Relaxed surfaces of InGaAsP (R3m)

Miller indices refer to the conventional cell with roughly a = 4.1 Å, c = 19.9 Å. A slab's termination, or an adsorbate's site, needn't be the most stable one. Unless it was free, the lattice is the bulk crystal's, which may come from another functional.

A (11-20) slab (7 As, 7 Ga, 7 In and 7 P atoms), relaxed in r2SCAN:
28
Lattice="7.092 0 0 -2.3622 6.6842 0 0 0 26.6191" pbc="T T F"
P 4.707 4.082 6.876
As 2.587 0.862 7.028
In -2.103 6.486 7.55
Ga 2.715 3.205 7.667
In 5.842 3.383 9.076
Ga 3.546 0.099 9.18
P 5.783 0.854 9.204
As 1.232 4.291 9.266
P 4.638 4.186 11.214
In 7.038 0.044 11.275
As 2.439 0.924 11.266
Ga 2.403 3.415 11.295
Ga 3.564 0.081 13.31
P 5.787 0.863 13.31
In 5.849 3.399 13.31
As 1.253 4.277 13.31
In 7.038 0.044 15.344
Ga 2.403 3.415 15.324
As 2.439 0.924 15.353
P 4.638 4.186 15.405
Ga 3.546 0.099 17.44
P 5.783 0.854 17.415
As 1.232 4.291 17.354
In 5.842 3.383 17.543
Ga 2.715 3.205 18.952
In -2.103 6.486 19.07
As 2.587 0.862 19.591
P 4.707 4.082 19.743

A (01-18) slab (7 As, 7 Ga, 7 In and 7 P atoms), relaxed in r2SCAN with the first 12 atoms held:
28
Lattice="4.093 0 0 0 11.5785 0 0 0 26.7839" pbc="T T F"
P 0 1.419 11.264
In 2.047 2.904 11.317
As 0 7.322 11.426
Ga 2.047 8.743 11.388
P 2.047 10.104 13.311
In 0 0.01 13.364
Ga 0 5.849 13.435
As 2.047 4.429 13.473
P 0 7.21 15.358
In 2.047 8.695 15.411
As 0 1.535 15.52
Ga 2.047 2.955 15.482
P 0 7.126 6.908
As 0 1.308 7.174
In 2.047 8.378 7.596
Ga 2.047 2.497 7.798
In 0 5.866 9.149
P 2.047 4.349 9.202
Ga 0 0.069 9.316
As 2.047 10.242 9.417
P 2.047 4.32 17.431
In 0 5.833 17.523
As 2.047 10.293 17.512
Ga 0 0.118 17.595
In 2.047 2.448 19.109
Ga 2.047 8.431 19.061
P 0 1.158 19.726
As 0 7.287 19.754

A (10-11) slab (8 As, 8 Ga, 8 In and 8 P atoms), relaxed in r2SCAN with the first 12 atoms held:
32
Lattice="7.092 0 0 2.3622 7.8378 0 0 0 27.0015" pbc="T T F"
In 1.187 1.78 11.12
In 2.368 5.699 11.12
P 7.036 0.017 12.44
P 8.217 3.936 12.44
Ga 4.814 0.686 12.85
Ga 5.996 4.605 12.85
As 4.857 2.811 14.151
As 6.038 6.73 14.151
In 2.368 3.561 14.611
In 3.549 7.48 14.611
P 1.125 1.798 15.931
P 2.306 5.717 15.931
As 3.567 2.393 7.087
As 5.228 7.821 7.056
In 1.535 3.713 7.983
In 2.814 7.796 7.981
P 8.261 6.067 8.8
P 6.905 2.178 8.933
Ga 4.64 2.771 9.342
Ga 5.983 6.854 9.263
As 4.865 4.968 10.538
As 3.682 0.998 10.728
Ga 6.002 2.428 16.337
Ga 7.162 6.402 16.295
As 6.033 4.574 17.542
As 4.721 0.711 17.558
In 3.624 5.349 18.248
In 2.183 1.488 18.283
Ga 7.799 4.916 19.205
Ga 8.473 7.327 19.156
P 2.465 3.565 19.683
P 3.585 7.469 19.683

A (01-15) slab (6 As, 6 Ga, 6 In and 6 P atoms), relaxed in r2SCAN with the first 10 atoms held:
24
Lattice="4.093 0 0 2.0465 8.9227 0 0 0 29.182" pbc="T T F"
P 2.047 7.005 11.386
Ga 4.093 2.892 12.483
As 2.047 1.518 12.845
In 2.047 6.115 13.754
P 4.093 4.658 14.043
Ga 2.047 0.545 15.139
As 2.047 8.094 15.502
In 4.093 3.768 16.41
P 2.047 2.311 16.699
Ga 2.047 7.121 17.796
As 2.047 5.898 7.391
Ga 4.093 7.183 7.716
P 2.047 0.416 8.598
In 4.093 1.893 8.562
Ga 2.047 5.267 9.795
As 4.093 3.911 10.206
In 4.093 8.483 11.117
As 4.093 5.745 18.151
In 2.047 1.509 19.167
P 2.047 8.904 19.329
Ga 4.093 4.725 20.53
As 2.047 3.377 20.949
In 2.047 7.429 21.379
P 4.093 6.34 22.284
